Relaxed structures from a DFT study of HCl adsorbed on bare bixbyite In2O3(111)

They can include metastable forms and reference structures, such as a clean host or a free molecule. Learned potentials proposed many of the starting structures, and made any amorphous part.

A slab (ClHIn48O72), relaxed in r2SCAN+rVV10 with the first 40 atoms held:
122
Lattice="14.3236 0 0 -7.1618 12.4046 0 0 0 25" pbc="T T F"
O -0.072 6.263 5
O 1.769 9.211 5
O -1.705 9.331 5
O 3.417 6.011 5.369
O -3.668 6.436 5.37
O 0.243 12.359 5.369
O 10.505 0.03 5.508
O 8.788 2.981 5.468
O 1.933 3.287 5.507
O 5.347 3.3 5.468
O 7.343 6.12 5.468
O 9.039 9.083 5.508
In -0.003 8.268 5.784
In 6.966 1.944 5.857
In 9.152 5.06 5.857
In 5.36 5.396 5.857
In -1.804 5.543 5.966
In 3.259 8.071 5.965
In -1.462 11.191 5.966
In 10.611 2.016 6.104
In 3.6 2.203 6.105
In 1.517 5.307 6.093
In 7.268 8.181 6.105
In -3.327 8.433 6.094
In 1.802 11.065 6.093
In 0.326 2.225 6.333
In -5.4 11.005 6.333
In 5.066 11.575 6.333
O 1.904 0.682 6.372
O 12.775 1.308 6.37
O 6.798 10.41 6.373
O 5.116 0.781 6.595
O 11.085 4.04 6.595
O 5.277 7.579 6.595
O -0.346 4.232 6.854
O 3.665 9.989 6.854
O -3.326 10.585 6.854
O 1.596 7.308 7.069
O -1.633 7.364 7.07
O 0.03 10.133 7.069
O 8.803 5.173 7.947
O 7.21 2.189 7.961
O 5.453 5.053 7.96
O 10.527 1.824 8.22
O 3.48 2.37 8.241
O 7.488 8.206 8.231
O 1.965 11.643 8.342
O 1.929 4.863 8.377
O -3.919 8.297 8.375
O 0.292 1.981 8.467
O -5.586 11.136 8.474
O 5.283 11.678 8.471
In 10.532 3.993 8.749
In 2.037 0.831 8.801
In 5.37 1.274 8.786
In 5.595 7.128 8.757
In 6.848 10.214 8.827
In 12.564 1.348 8.88
In -0.007 4.125 8.977
In 7.162 4.148 8.97
In -3.581 10.327 8.966
In 3.571 10.347 8.986
In 8.722 1.16 9.145
In 1.74 6.916 9.124
In -2.052 7.417 9.106
In 0.305 10.462 9.117
In 3.789 4.274 9.196
In 8.965 6.98 9.192
O -1.585 9.515 9.446
O -0.31 6.275 9.487
O 1.879 8.996 9.498
O -1.939 3.398 9.593
O 5.18 9.03 9.579
O -3.254 12.367 9.599
O 10.847 5.885 9.712
O 3.801 6.44 9.722
O 6.827 0.051 9.808
O 5.514 3.118 9.977
O 8.866 3.279 9.967
O 7.1 6.085 9.991
O 1.595 0.921 10.847
O 12.679 0.943 10.932
O 7.151 10.529 10.873
O 0.343 4.022 11.096
O -3.76 10.127 11.144
O 3.49 10.674 11.103
O 9.181 0.787 11.167
O 9.227 7.515 11.344
O 3.247 4.203 11.373
O 0.293 10.22 11.488
In -0.316 6.019 11.623
O 1.542 6.967 11.597
O -1.908 7.553 11.589
In -1.741 9.607 11.565
In 2.097 9.118 11.654
In 10.725 6.056 11.843
In -3.904 12.26 11.772
In 7.358 0.034 11.942
In -1.536 2.939 11.883
In 3.712 6.235 11.853
In 5.354 9.597 11.855
In 1.802 2.725 11.983
In 8.625 9.475 11.991
In 11.004 0.16 12.139
In 9.005 2.884 12.063
In 5.213 3.17 12.075
In 7.355 6.32 12.093
In 7.132 12.4 12.157
O 7.03 2.115 12.447
O -1.931 4.97 12.443
O 3.826 8.217 12.439
O 3.691 1.782 12.546
O 8.981 4.985 12.475
O 5.545 5.257 12.472
O 6.924 8.306 12.584
O -1.826 11.612 12.596
O 10.91 2.268 12.659
O -5.449 11.346 12.929
O 0.088 1.994 12.957
O 5.42 11.422 12.967
H -1.885 11.675 13.559
Cl 1.748 11.733 13.856

A slab (ClHIn48O72), relaxed in r2SCAN+rVV10 with the first 40 atoms held:
122
Lattice="14.3236 0 0 -7.1618 12.4046 0 0 0 25" pbc="T T F"
O -0.072 6.263 5
O 1.769 9.211 5
O -1.705 9.331 5
O 3.417 6.011 5.369
O -3.668 6.436 5.37
O 0.243 12.359 5.369
O 10.505 0.03 5.508
O 8.788 2.981 5.468
O 1.933 3.287 5.507
O 5.347 3.3 5.468
O 7.343 6.12 5.468
O 9.039 9.083 5.508
In -0.003 8.268 5.784
In 6.966 1.944 5.857
In 9.152 5.06 5.857
In 5.36 5.396 5.857
In -1.804 5.543 5.966
In 3.259 8.071 5.965
In -1.462 11.191 5.966
In 10.611 2.016 6.104
In 3.6 2.203 6.105
In 1.517 5.307 6.093
In 7.268 8.181 6.105
In -3.327 8.433 6.094
In 1.802 11.065 6.093
In 0.326 2.225 6.333
In -5.4 11.005 6.333
In 5.066 11.575 6.333
O 1.904 0.682 6.372
O 12.775 1.308 6.37
O 6.798 10.41 6.373
O 5.116 0.781 6.595
O 11.085 4.04 6.595
O 5.277 7.579 6.595
O -0.346 4.232 6.854
O 3.665 9.989 6.854
O -3.326 10.585 6.854
O 1.596 7.308 7.069
O -1.633 7.364 7.07
O 0.03 10.133 7.069
O 8.804 5.173 7.945
O 7.218 2.197 7.958
O 5.449 5.053 7.954
O 10.52 1.835 8.23
O 3.474 2.375 8.24
O 7.488 8.204 8.232
O 1.934 4.864 8.367
O -3.921 8.293 8.363
O 1.98 11.641 8.356
O 0.281 1.974 8.484
O -5.599 11.139 8.468
O 5.282 11.682 8.478
In 10.53 4.005 8.737
In 2.043 0.825 8.832
In 5.372 1.266 8.789
In 5.598 7.124 8.753
In 6.85 10.215 8.824
In 12.548 1.343 8.88
In 0.006 4.134 8.962
In 7.152 4.146 8.951
In -3.588 10.333 8.972
In 3.572 10.325 8.971
In 1.744 6.91 9.119
In -2.047 7.447 9.111
In 0.307 10.459 9.134
In 8.721 1.15 9.17
In 3.793 4.27 9.191
In 8.967 6.982 9.187
O -0.313 6.275 9.482
O 1.893 8.979 9.48
O -1.588 9.527 9.462
O -1.933 3.406 9.592
O 5.186 9.025 9.573
O -3.256 12.373 9.586
O 10.856 5.887 9.706
O 3.805 6.438 9.716
O 6.872 0.078 9.787
O 5.517 3.118 9.983
O 8.866 3.291 9.964
O 7.1 6.075 9.985
O 1.604 0.894 10.88
O 7.116 10.55 10.876
O 12.531 0.998 10.977
O 0.365 4.039 11.085
O -3.846 10.079 11.094
O 3.492 10.647 11.08
O 9.166 0.866 11.253
O 3.24 4.21 11.356
O 9.199 7.48 11.351
O 0.349 10.214 11.461
In -0.328 6.048 11.614
O 1.547 6.948 11.592
O -1.91 7.574 11.592
In 2.092 9.093 11.641
In -1.765 9.672 11.601
In -1.463 2.972 11.785
In 10.726 6.075 11.828
In 3.713 6.234 11.845
In 5.355 9.585 11.845
In -3.815 12.226 11.863
In 7.218 0.004 11.982
In 1.809 2.708 11.981
In 8.845 2.911 12.033
In 8.617 9.488 11.981
In 10.936 0.057 12.147
In 5.164 3.179 12.083
In 7.351 6.324 12.084
In 7.135 12.394 12.167
O -1.945 4.943 12.423
O 3.825 8.214 12.436
O -1.846 11.584 12.422
O 6.958 2.118 12.479
O 8.985 4.965 12.5
O 5.544 5.264 12.472
O 3.653 1.817 12.587
O 6.923 8.312 12.575
O 10.858 2.355 12.831
O 0.05 2.004 12.937
O -5.464 11.348 12.943
O 5.406 11.427 12.968
H 10.959 2.605 13.758
Cl 1.834 11.8 13.862

A slab (ClHIn48O72), relaxed in r2SCAN+rVV10 with the first 40 atoms held:
122
Lattice="14.3236 0 0 -7.1618 12.4046 0 0 0 25" pbc="T T F"
O -0.072 6.263 5
O 1.769 9.211 5
O -1.705 9.331 5
O 3.417 6.011 5.369
O -3.668 6.436 5.37
O 0.243 12.359 5.369
O 10.505 0.03 5.508
O 8.788 2.981 5.468
O 1.933 3.287 5.507
O 5.347 3.3 5.468
O 7.343 6.12 5.468
O 9.039 9.083 5.508
In -0.003 8.268 5.784
In 6.966 1.944 5.857
In 9.152 5.06 5.857
In 5.36 5.396 5.857
In -1.804 5.543 5.966
In 3.259 8.071 5.965
In -1.462 11.191 5.966
In 10.611 2.016 6.104
In 3.6 2.203 6.105
In 1.517 5.307 6.093
In 7.268 8.181 6.105
In -3.327 8.433 6.094
In 1.802 11.065 6.093
In 0.326 2.225 6.333
In -5.4 11.005 6.333
In 5.066 11.575 6.333
O 1.904 0.682 6.372
O 12.775 1.308 6.37
O 6.798 10.41 6.373
O 5.116 0.781 6.595
O 11.085 4.04 6.595
O 5.277 7.579 6.595
O -0.346 4.232 6.854
O 3.665 9.989 6.854
O -3.326 10.585 6.854
O 1.596 7.308 7.069
O -1.633 7.364 7.07
O 0.03 10.133 7.069
O 7.218 2.197 7.958
O 5.456 5.05 7.958
O 8.806 5.153 7.959
O 10.516 1.813 8.233
O 3.471 2.384 8.234
O 7.491 8.203 8.235
O 1.93 4.869 8.366
O -3.912 8.297 8.372
O 1.978 11.644 8.37
O 0.308 1.986 8.467
O -5.597 11.14 8.47
O 5.281 11.679 8.468
In 2.043 0.826 8.836
In 5.348 1.29 8.754
In 12.581 1.359 8.827
In 10.527 3.988 8.754
In 5.605 7.126 8.752
In 6.851 10.218 8.832
In -0.004 4.135 8.973
In 7.16 4.134 8.973
In -3.582 10.336 8.976
In 3.58 10.336 8.973
In 1.731 6.909 9.12
In -2.046 7.44 9.122
In 0.305 10.456 9.117
In 8.716 1.143 9.192
In 3.79 4.28 9.186
In 8.972 6.979 9.193
O -0.315 6.277 9.494
O 1.877 8.998 9.475
O -1.568 9.53 9.485
O -1.938 3.399 9.574
O 5.181 9.029 9.582
O -3.253 12.377 9.581
O 6.828 0.065 9.713
O 10.847 5.884 9.713
O 3.803 6.458 9.703
O 5.515 3.114 9.986
O 8.865 3.217 9.988
O 7.101 6.07 9.989
O 1.629 0.913 10.887
O 12.724 0.958 10.878
O 7.126 10.543 10.882
O 0.339 4.027 11.083
O -3.839 10.089 11.097
O 3.495 10.68 11.096
O 3.24 4.228 11.339
O 9.041 0.687 11.351
O 9.203 7.488 11.354
In -0.316 6.029 11.641
O 1.553 6.968 11.558
O -1.899 7.581 11.596
In 2.092 9.099 11.608
In -1.766 9.664 11.62
O 0.36 10.263 11.583
In 7.051 0.086 11.842
In -1.526 2.958 11.844
In 10.722 6.066 11.843
In 3.713 6.253 11.825
In 5.355 9.607 11.859
In -3.84 12.245 11.858
In 11.059 0.195 11.983
In 1.799 2.741 11.994
In 8.62 9.484 11.982
In 8.959 2.872 12.089
In 5.166 3.209 12.086
In 7.356 6.325 12.089
In -0.001 0.006 12.167
O -1.945 4.97 12.433
O -1.883 11.591 12.442
O 6.975 2.148 12.479
O 8.972 4.968 12.48
O 5.53 5.29 12.482
O 3.81 8.234 12.457
O 3.662 1.839 12.587
O 10.9 2.253 12.581
O 6.914 8.314 12.582
O 0.062 2.015 12.956
O -5.462 11.344 12.95
O 5.388 11.463 12.951
Cl 0.971 5.016 14.367
H 1.718 6.039 14.583

A slab (ClHIn48O72), relaxed in r2SCAN+rVV10 with the first 40 atoms held:
122
Lattice="14.3236 0 0 -7.1618 12.4046 0 0 0 25" pbc="T T F"
O -0.072 6.263 5
O 1.769 9.211 5
O -1.705 9.331 5
O 3.417 6.011 5.369
O -3.668 6.436 5.37
O 0.243 12.359 5.369
O 10.505 0.03 5.508
O 8.788 2.981 5.468
O 1.933 3.287 5.507
O 5.347 3.3 5.468
O 7.343 6.12 5.468
O 9.039 9.083 5.508
In -0.003 8.268 5.784
In 6.966 1.944 5.857
In 9.152 5.06 5.857
In 5.36 5.396 5.857
In -1.804 5.543 5.966
In 3.259 8.071 5.965
In -1.462 11.191 5.966
In 10.611 2.016 6.104
In 3.6 2.203 6.105
In 1.517 5.307 6.093
In 7.268 8.181 6.105
In -3.327 8.433 6.094
In 1.802 11.065 6.093
In 0.326 2.225 6.333
In -5.4 11.005 6.333
In 5.066 11.575 6.333
O 1.904 0.682 6.372
O 12.775 1.308 6.37
O 6.798 10.41 6.373
O 5.116 0.781 6.595
O 11.085 4.04 6.595
O 5.277 7.579 6.595
O -0.346 4.232 6.854
O 3.665 9.989 6.854
O -3.326 10.585 6.854
O 1.596 7.308 7.069
O -1.633 7.364 7.07
O 0.03 10.133 7.069
O 7.206 2.215 7.95
O 8.804 5.172 7.947
O 5.449 5.05 7.955
O 10.523 1.819 8.231
O 3.475 2.386 8.232
O 7.489 8.207 8.232
O 1.977 11.642 8.347
O 1.925 4.869 8.38
O -3.922 8.293 8.36
O 0.286 1.972 8.48
O -5.603 11.139 8.473
O 5.285 11.677 8.469
In 5.6 7.11 8.74
In 2.053 0.832 8.802
In 5.359 1.278 8.775
In 10.53 3.989 8.754
In 6.85 10.216 8.801
In 12.56 1.336 8.889
In -0.006 4.127 8.983
In 7.157 4.147 8.969
In -3.582 10.332 8.966
In 3.571 10.351 8.972
In 8.692 1.157 9.14
In 1.741 6.926 9.127
In -2.05 7.441 9.115
In 0.302 10.46 9.128
In 3.788 4.279 9.195
In 8.973 6.977 9.184
O -0.309 6.277 9.486
O 1.922 9.004 9.506
O 5.186 9.018 9.549
O -1.592 9.525 9.454
O -1.939 3.369 9.62
O -3.263 12.374 9.572
O 6.825 0.064 9.734
O 10.856 5.881 9.71
O 3.805 6.452 9.718
O 5.508 3.125 9.985
O 8.864 3.278 9.966
O 7.096 6.084 9.984
O 1.653 0.935 10.853
O 7.075 10.559 10.884
O 12.649 0.873 10.968
O 0.334 4.033 11.107
O -3.847 10.1 11.09
O 3.603 10.69 11.108
O 9.059 0.774 11.185
O 9.198 7.499 11.341
O 3.236 4.225 11.357
O 0.341 10.23 11.438
In -0.327 6.048 11.622
O 1.543 6.982 11.6
O -1.915 7.587 11.574
In -1.766 9.672 11.592
In 2.1 9.156 11.672
In 5.358 9.503 11.739
In 10.723 6.075 11.839
In 3.688 6.244 11.845
In -3.793 12.251 11.842
In 7.184 0.029 11.935
In -1.552 2.951 11.878
In 1.806 2.743 11.986
In 8.623 9.493 11.964
In 0.052 0.041 12.051
In 10.893 0.191 12.086
In 8.949 2.889 12.06
In 5.191 3.193 12.089
In 7.356 6.316 12.083
O -1.938 4.983 12.443
O 3.82 8.232 12.444
O -1.846 11.587 12.422
O 6.995 2.141 12.469
O 8.979 4.985 12.48
O 5.53 5.29 12.472
O 3.663 1.837 12.583
O 10.88 2.268 12.618
O 6.92 8.322 12.572
O 0.062 1.989 12.934
O -5.474 11.365 12.912
O 5.441 11.419 13.06
Cl 1.959 11.62 13.792
H 5.457 11.321 14.019

A slab (ClHIn48O72), relaxed in r2SCAN+rVV10 with the first 40 atoms held:
122
Lattice="14.3236 0 0 -7.1618 12.4046 0 0 0 25" pbc="T T F"
O -0.072 6.263 5
O 1.769 9.211 5
O -1.705 9.331 5
O 3.417 6.011 5.369
O -3.668 6.436 5.37
O 0.243 12.359 5.369
O 10.505 0.03 5.508
O 8.788 2.981 5.468
O 1.933 3.287 5.507
O 5.347 3.3 5.468
O 7.343 6.12 5.468
O 9.039 9.083 5.508
In -0.003 8.268 5.784
In 6.966 1.944 5.857
In 9.152 5.06 5.857
In 5.36 5.396 5.857
In -1.804 5.543 5.966
In 3.259 8.071 5.965
In -1.462 11.191 5.966
In 10.611 2.016 6.104
In 3.6 2.203 6.105
In 1.517 5.307 6.093
In 7.268 8.181 6.105
In -3.327 8.433 6.094
In 1.802 11.065 6.093
In 0.326 2.225 6.333
In -5.4 11.005 6.333
In 5.066 11.575 6.333
O 1.904 0.682 6.372
O 12.775 1.308 6.37
O 6.798 10.41 6.373
O 5.116 0.781 6.595
O 11.085 4.04 6.595
O 5.277 7.579 6.595
O -0.346 4.232 6.854
O 3.665 9.989 6.854
O -3.326 10.585 6.854
O 1.596 7.308 7.069
O -1.633 7.364 7.07
O 0.03 10.133 7.069
O 7.224 2.214 7.947
O 5.453 5.056 7.957
O 8.808 5.152 7.96
O 10.52 1.812 8.234
O 3.466 2.383 8.227
O 7.484 8.199 8.234
O 1.932 4.883 8.372
O -3.93 8.286 8.355
O 1.977 11.631 8.376
O 0.307 1.991 8.472
O -5.599 11.142 8.458
O 5.27 11.669 8.472
In 5.346 1.292 8.748
In 2.042 0.823 8.831
In 12.579 1.353 8.842
In 10.53 3.984 8.756
In 5.609 7.12 8.754
In 6.852 10.219 8.799
In 0 4.143 8.982
In 7.166 4.128 8.972
In -3.594 10.333 8.965
In 3.558 10.315 8.99
In 1.745 6.933 9.12
In -2.053 7.44 9.118
In 0.287 10.455 9.125
In 8.715 1.139 9.189
In 3.794 4.272 9.162
In 8.973 6.974 9.193
O -1.613 9.523 9.44
O -0.293 6.298 9.504
O -1.93 3.401 9.584
O 1.889 8.983 9.554
O 5.189 9.022 9.593
O -3.261 12.379 9.577
O 6.826 0.108 9.692
O 10.851 5.88 9.716
O 3.808 6.458 9.73
O 5.512 3.12 9.979
O 8.87 3.212 9.99
O 7.1 6.066 9.987
O 7.17 10.56 10.841
O 1.622 0.903 10.88
O 12.697 0.949 10.891
O 0.343 4.054 11.108
O -3.855 10.089 11.084
O 3.516 10.618 11.127
O 9.052 0.667 11.345
O 3.22 4.163 11.301
O 9.201 7.481 11.358
O 0.263 10.33 11.356
In -0.313 6.062 11.638
O 1.599 6.98 11.647
O -1.897 7.591 11.576
In -1.791 9.679 11.591
In 1.992 9.187 11.746
In 7.047 0.069 11.834
In 3.656 6.146 11.812
In 10.72 6.063 11.847
In 5.42 9.668 11.776
In -1.54 2.963 11.858
In -3.843 12.241 11.861
In 11.04 0.169 12.024
In 1.783 2.714 11.988
In 8.631 9.481 11.982
In 8.96 2.858 12.091
In 5.169 3.172 12.08
In 7.341 6.318 12.083
In 0.003 0.013 12.162
O -1.936 4.987 12.439
O -1.903 11.595 12.443
O 6.978 2.135 12.464
O 8.959 4.963 12.471
O 5.5 5.271 12.47
O 3.959 8.146 12.512
O 6.903 8.323 12.547
O 3.648 1.833 12.599
O 10.895 2.247 12.595
O 0.051 2.011 12.949
O -5.469 11.341 12.948
O 5.416 11.454 12.942
H 3.84 8.274 13.466
Cl 1.848 9.801 14.1

A slab (ClHIn48O72), relaxed in r2SCAN+rVV10 with the first 40 atoms held:
122
Lattice="14.3236 0 0 -7.1618 12.4046 0 0 0 25" pbc="T T F"
O -0.072 6.263 5
O 1.769 9.211 5
O -1.705 9.331 5
O 3.417 6.011 5.369
O -3.668 6.436 5.37
O 0.243 12.359 5.369
O 10.505 0.03 5.508
O 8.788 2.981 5.468
O 1.933 3.287 5.507
O 5.347 3.3 5.468
O 7.343 6.12 5.468
O 9.039 9.083 5.508
In -0.003 8.268 5.784
In 6.966 1.944 5.857
In 9.152 5.06 5.857
In 5.36 5.396 5.857
In -1.804 5.543 5.966
In 3.259 8.071 5.965
In -1.462 11.191 5.966
In 10.611 2.016 6.104
In 3.6 2.203 6.105
In 1.517 5.307 6.093
In 7.268 8.181 6.105
In -3.327 8.433 6.094
In 1.802 11.065 6.093
In 0.326 2.225 6.333
In -5.4 11.005 6.333
In 5.066 11.575 6.333
O 1.904 0.682 6.372
O 12.775 1.308 6.37
O 6.798 10.41 6.373
O 5.116 0.781 6.595
O 11.085 4.04 6.595
O 5.277 7.579 6.595
O -0.346 4.232 6.854
O 3.665 9.989 6.854
O -3.326 10.585 6.854
O 1.596 7.308 7.069
O -1.633 7.364 7.07
O 0.03 10.133 7.069
O 5.44 5.034 7.945
O 7.216 2.204 7.955
O 8.829 5.167 7.971
O 10.524 1.827 8.233
O 3.462 2.381 8.235
O 7.48 8.202 8.227
O -3.923 8.291 8.342
O 1.906 4.88 8.383
O 1.978 11.642 8.361
O 0.312 1.994 8.469
O -5.587 11.128 8.473
O 5.297 11.678 8.47
In 5.59 7.127 8.747
In 2.045 0.815 8.83
In 5.341 1.287 8.754
In 12.583 1.362 8.823
In 10.533 4.015 8.781
In 6.867 10.211 8.873
In -0.009 4.141 8.977
In 7.148 4.134 8.976
In -3.585 10.312 9.001
In 3.589 10.345 8.976
In 1.735 6.921 9.128
In -2.09 7.395 9.056
In 0.305 10.444 9.127
In 8.722 1.147 9.169
In 3.782 4.279 9.191
In 8.943 6.981 9.189
O 1.884 9.002 9.481
O -1.933 3.415 9.567
O -0.35 6.322 9.552
O 5.183 9.032 9.587
O -1.553 9.415 9.574
O -3.248 12.354 9.58
O 6.824 0.059 9.69
O 3.8 6.451 9.694
O 10.86 5.926 9.825
O 5.502 3.104 9.988
O 8.867 3.229 9.975
O 7.038 6.048 9.977
O 1.633 0.903 10.876
O 12.728 0.978 10.871
O 7.178 10.5 10.922
O 0.335 4.032 11.101
O -3.785 10.053 11.132
O 3.506 10.704 11.091
O 9.095 7.473 11.244
O 9.057 0.721 11.326
O 3.214 4.222 11.332
O 1.601 6.952 11.529
O 0.405 10.352 11.532
In 2.101 9.123 11.616
In -0.252 6.01 11.662
In -1.716 9.784 11.682
In 7.071 0.134 11.822
In -1.539 2.989 11.848
In 3.7 6.262 11.829
In 5.378 9.614 11.876
In -3.844 12.248 11.872
In 11.071 0.215 11.974
In 1.795 2.72 11.991
In 10.526 6.043 12.018
In 8.936 2.865 12.075
In 5.145 3.213 12.091
In 7.273 6.348 12.083
In 8.686 9.421 12.115
In -7.153 12.394 12.158
O -1.272 7.843 12.307
O -1.98 5.067 12.351
O 3.818 8.256 12.434
O 6.96 2.163 12.469
O 8.822 4.927 12.492
O 5.48 5.289 12.492
O -1.867 11.691 12.461
O 3.647 1.844 12.597
O 10.896 2.291 12.566
O 6.902 8.318 12.644
O 0.049 2.014 12.935
O 5.393 11.483 12.945
O -5.445 11.353 12.957
H -1.834 7.661 13.083
Cl -3.841 7.791 13.896
